Relaxed point defects in In3AsS3 (Cm)

Each is one defect in a periodic cell, named by the atoms that it adds and removes. Nearby atoms may have rearranged, and its site needn't be the most stable one. Unless it was free, the lattice is the bulk crystal's, which may come from another functional.

S in place of one In atom (As8In23S25, charge +1), loosely relaxed in r2SCAN+rVV10:
56
Lattice="1.3546 8.1171 -6.9291 1.3546 -8.1171 -6.9291 -13.6337 0 0.1249" pbc="T T T"
S -5.536 -2.023 -11.675
S -5.537 1.976 -11.679
S 0.868 0.003 -11.575
In 1.765 -1.918 -10.424
In 1.755 1.93 -10.422
In -4.874 -0.019 -10.316
S -2.46 -4.067 -9.975
S -9.373 -1.99 -9.968
S -9.383 2 -9.966
S -2.475 4.06 -9.972
S -2.43 -0.002 -9.876
In -8.9 -4.035 -8.559
In -8.911 4.05 -8.556
In -2.207 -6.145 -8.538
In -2.212 6.14 -8.54
As 0.497 -6.161 -8.378
In -2.059 -2.065 -8.398
In -8.892 0.008 -8.449
In -2.067 2.059 -8.397
As 0.491 6.17 -8.382
As -6.314 -4.065 -8.196
As 0.549 -2.165 -8.154
As -6.297 -0.036 -8.159
As -6.324 3.99 -8.197
As 0.54 2.168 -8.149
In -5.486 -6.107 -6.84
In -5.421 -2.06 -6.796
In -12.239 0.003 -6.821
In -5.429 1.981 -6.792
In -5.491 6.022 -6.841
In -12.148 -4.191 -6.684
In -12.16 4.201 -6.687
S -3.134 -6.141 -6.336
S -9.795 -4.393 -6.345
S -9.898 0.018 -6.263
S -9.808 4.41 -6.343
S -3.147 6.216 -6.342
S -3.094 -2.076 -6.229
S -3.106 2.145 -6.232
S -0.136 -4.151 -4.898
S -0.168 0.009 -4.945
S -0.139 4.159 -4.891
S -6.968 -2.074 -4.793
S -6.974 2.039 -4.79
In 0.479 -2.053 -3.703
In 0.493 2.065 -3.7
In -6.446 -0.016 -3.459
In -6.303 -4.079 -3.447
In -6.289 4.042 -3.444
S -10.682 -2.111 -3.27
S -10.672 2.122 -3.273
S -3.953 -0.002 -3.15
In -10.289 0.006 -1.962
As -7.791 -0.036 -1.234
S -0.125 0.006 -0.398
S -11.792 0.006 0.08

S in place of one In atom (As8In23S25, charge -1), loosely relaxed in r2SCAN+rVV10:
56
Lattice="1.3546 8.1171 -6.9291 1.3546 -8.1171 -6.9291 -13.6337 0 0.1249" pbc="T T T"
S 1.02 0.018 -11.817
S -5.622 1.885 -11.82
S -5.554 -2.167 -11.75
In 1.693 -1.907 -10.525
In 1.656 1.939 -10.497
In -4.993 -0.113 -10.42
S -2.664 3.871 -10.115
S -9.425 -1.942 -10.048
S -2.539 -0.154 -10.004
S -9.471 2.073 -9.981
S -2.406 -4.253 -9.882
In -8.924 -3.975 -8.585
In -2.161 5.859 -8.613
In -2.059 -2.151 -8.451
In -9.019 0.03 -8.515
In -2.141 1.91 -8.547
In -9.093 4.097 -8.493
In -1.973 -6.353 -8.378
As -6.311 -4.141 -8.261
As -6.406 -0.09 -8.254
As -6.483 3.966 -8.271
As 0.531 -2.139 -8.203
As 0.432 2.077 -8.215
As 0.308 6.361 -8.178
As 0.746 -6.258 -8.129
In 1.197 4.26 -6.963
In -5.413 -6.173 -6.893
In -5.457 -2.106 -6.901
In 1.326 -0.006 -6.905
In -5.507 1.953 -6.939
In -5.506 5.96 -6.934
In -12.11 -4.124 -6.654
S -9.714 -7.268 -6.475
S -3.183 1.991 -6.378
S -3.185 5.979 -6.422
S -3.096 -6.149 -6.265
S -9.777 -3.635 -6.348
S -3.139 -2.046 -6.303
S -9.955 0.259 -6.312
S -10.069 4.364 -6.318
S -0.08 -4.044 -4.858
S -0.155 0.033 -4.862
S -0.238 4.113 -4.868
S -6.935 -2.071 -4.849
S -6.925 1.978 -4.838
In 0.446 2.095 -3.583
In -6.476 -4.166 -3.536
In -6.246 -0.05 -3.534
In -6.203 3.949 -3.472
In 0.306 -1.994 -3.417
S -10.688 2.175 -3.209
S -3.811 -0.09 -3.111
S -10.806 -1.937 -3.019
In -10.194 0.164 -1.732
As -7.621 -0.072 -1.357
S -12.889 0.123 -0.319

S in place of one In atom (As8In23S25, charge -3), loosely relaxed in r2SCAN+rVV10:
56
Lattice="1.3546 8.1171 -6.9291 1.3546 -8.1171 -6.9291 -13.6337 0 0.1249" pbc="T T T"
S -8.527 -0.334 -13.335
S -5.519 -1.949 -11.745
S 1.303 0.143 -11.667
S -5.504 2.136 -11.741
S -9.399 -2.489 -11.021
S -9.172 2.271 -10.464
In 1.929 -1.913 -10.325
In -5.039 0.098 -10.275
In -11.553 2.106 -10.153
S -2.54 -4.119 -10.047
S -2.533 -0.003 -10.048
S -2.383 4.102 -9.999
In -9.039 -3.828 -8.886
In -8.787 3.964 -8.753
In -2.23 -2.076 -8.564
In -1.881 1.99 -8.555
In -2.014 -6.115 -8.47
As -6.451 -3.923 -8.353
As -6.783 0.205 -8.374
In -1.963 6.015 -8.379
As 0.322 -2.007 -8.276
S -9.837 -1.273 -8.164
As -6.216 4.161 -8.228
As 0.53 -5.786 -8.062
As 0.681 2.332 -8.068
As 0.626 6.12 -7.958
In -5.658 -1.745 -7.106
In -5.378 1.946 -7.064
In -5.503 -5.895 -6.937
In 1.067 0.077 -6.872
In -5.42 6.221 -6.863
S -9.875 -4.788 -6.804
In -12.229 -7.865 -6.69
S -9.741 3.218 -6.647
In -11.943 -3.569 -6.504
S -3.175 -5.99 -6.358
S -3.341 -2.013 -6.439
S -3.053 2.088 -6.44
S -3.092 6.195 -6.266
S -10.457 -1.195 -6.175
In -11.812 4.39 -6.175
S -6.797 2.012 -4.89
S -0.025 -3.941 -4.791
S -6.9 -1.965 -4.848
S -0.229 4.062 -4.803
S -0.296 -0.004 -4.715
In -6.202 -3.963 -3.492
In -6.248 0.03 -3.483
In -6.341 4.07 -3.542
In 0.362 2.073 -3.423
In 0.446 -1.982 -3.337
S -10.767 1.93 -3.305
S -10.702 -1.966 -3.022
S -3.8 -0.07 -2.989
In -10.294 0.142 -1.639
As -7.677 0.122 -1.316

S in place of one In atom (As8In23S25, charge -5), loosely relaxed in r2SCAN+rVV10:
56
Lattice="1.3546 8.1171 -6.9291 1.3546 -8.1171 -6.9291 -13.6337 0 0.1249" pbc="T T T"
S -8.209 -0.012 -12.554
S -10.241 -0.006 -12.319
S -5.568 -2.049 -11.753
S -5.575 2.044 -11.755
S 0.35 -0.005 -11.685
In 1.944 -1.75 -10.959
In 1.934 1.744 -10.954
In -5.14 0 -10.388
S -2.513 -4.042 -10.059
S -2.663 0.001 -10.05
S -2.52 4.036 -10.06
S -9.329 -2.021 -9.798
S -9.34 2.004 -9.795
In -1.92 -2.002 -8.643
In -1.926 2.004 -8.638
In -1.936 -6.076 -8.522
In -8.987 -4.109 -8.489
As 0.683 -2.046 -8.521
As 0.675 2.054 -8.516
In -8.991 4.094 -8.487
In -1.937 6.074 -8.528
In -8.947 -0.008 -8.376
As 0.632 -6.432 -8.264
As 0.635 6.431 -8.278
As -6.353 -4.065 -8.191
As -6.357 4.059 -8.188
As -6.328 -0.002 -8.098
In 1.318 -4.184 -7.154
In 1.312 4.191 -7.147
In -5.538 -6.242 -7
In 1.353 0.004 -7.033
In -5.537 6.241 -7.002
In -5.34 -2.076 -6.854
In -5.342 2.074 -6.851
S -3.217 6.015 -6.452
S -3.217 -6.027 -6.447
S -2.977 -2.004 -6.45
S -2.981 1.999 -6.444
S -9.983 -4.163 -6.308
S -9.988 4.169 -6.305
S -9.957 -0.001 -6.202
S -0.116 -4.167 -5.062
S -0.117 4.156 -5.051
S -0.029 -0.009 -4.952
S -6.843 -2.035 -4.808
S -6.844 2.032 -4.805
In 0.458 -2.168 -3.615
In 0.454 2.147 -3.607
In -6.326 -4.076 -3.448
In -6.318 4.073 -3.446
In -6.452 -0.002 -3.309
S -10.705 -2.249 -3.196
S -10.709 2.224 -3.187
S -3.982 0.001 -3.053
In -11.496 -0.015 -1.284
As -8.16 -0.002 -1.35

S in place of one In atom (As8In23S25, charge -4, atomic moments summing to 0.6 μB), loosely relaxed in r2SCAN+rVV10:
56
Lattice="1.3546 8.1171 -6.9291 1.3546 -8.1171 -6.9291 -13.6337 0 0.1249" pbc="T T T"
S -8.349 -0.01 -12.819
S -10.351 -0.009 -12.379
S -5.56 -2.033 -11.746
S 0.348 -0.005 -11.683
S -5.566 2.032 -11.744
In 1.891 -1.769 -10.92
In 1.888 1.759 -10.919
In -5.058 0 -10.373
S -2.598 0.001 -10.052
S -2.482 -4.071 -10.035
S -2.482 4.071 -10.038
S -9.333 -2.048 -9.853
S -9.337 2.031 -9.851
In -1.931 -2.017 -8.619
In -1.934 2.02 -8.617
In -1.932 -6.104 -8.493
In -8.96 -4.09 -8.452
As 0.67 -2.063 -8.503
As 0.666 2.069 -8.501
In -1.924 6.109 -8.499
In -8.94 -0.009 -8.427
In -8.961 4.073 -8.449
As 0.674 6.462 -8.257
As 0.658 -6.464 -8.24
As -6.334 -4.063 -8.2
As -6.335 4.06 -8.197
As -6.325 -0.002 -8.129
In 1.354 -4.197 -7.149
In 1.377 0.003 -7.05
In 1.353 4.201 -7.143
In -5.521 -6.227 -6.978
In -5.516 6.227 -6.981
In -5.347 -2.064 -6.857
In -5.347 2.063 -6.856
S -3.201 -6.049 -6.413
S -2.988 -2.001 -6.431
S -2.989 1.997 -6.429
S -3.195 6.042 -6.419
S -9.963 -4.13 -6.271
S -9.964 4.133 -6.267
S -9.931 -0.002 -6.24
S -0.118 -4.168 -5.08
S -0.117 4.151 -5.07
S -0.066 -0.011 -5.002
S -6.848 -2.042 -4.81
S -6.849 2.038 -4.811
In 0.342 -2.163 -3.652
In 0.333 2.139 -3.641
In -6.295 -4.075 -3.454
In -6.294 4.073 -3.456
In -6.448 -0.001 -3.334
S -10.797 -2.106 -3.04
S -3.974 0.002 -3.044
S -10.806 2.081 -3.029
In -11.384 -0.019 -1.448
As -8.115 -0.002 -1.339
